Relaxed structures: NaTi2CP

In NaTi2CP, every P atom was replaced by As or Sb. Each began in the structure of NaTi2CP, and the atoms and the lattice relaxed within its symmetry.

NaTi2CAs (P4mm), held on the lattice of NaTi2CP, relaxed in PBEsol (VASP):
{"group": "P4mm", "cell": {"a": 4.011, "c": 5.809}, "sites": [["As", "1a", 0, 0, 0.6999], ["C", "1b", 0.5, 0.5, 0.3417], ["Na", "1b", 0.5, 0.5, 0.9174], ["Ti", "2c", 0, 0.5, 0.4292]]}
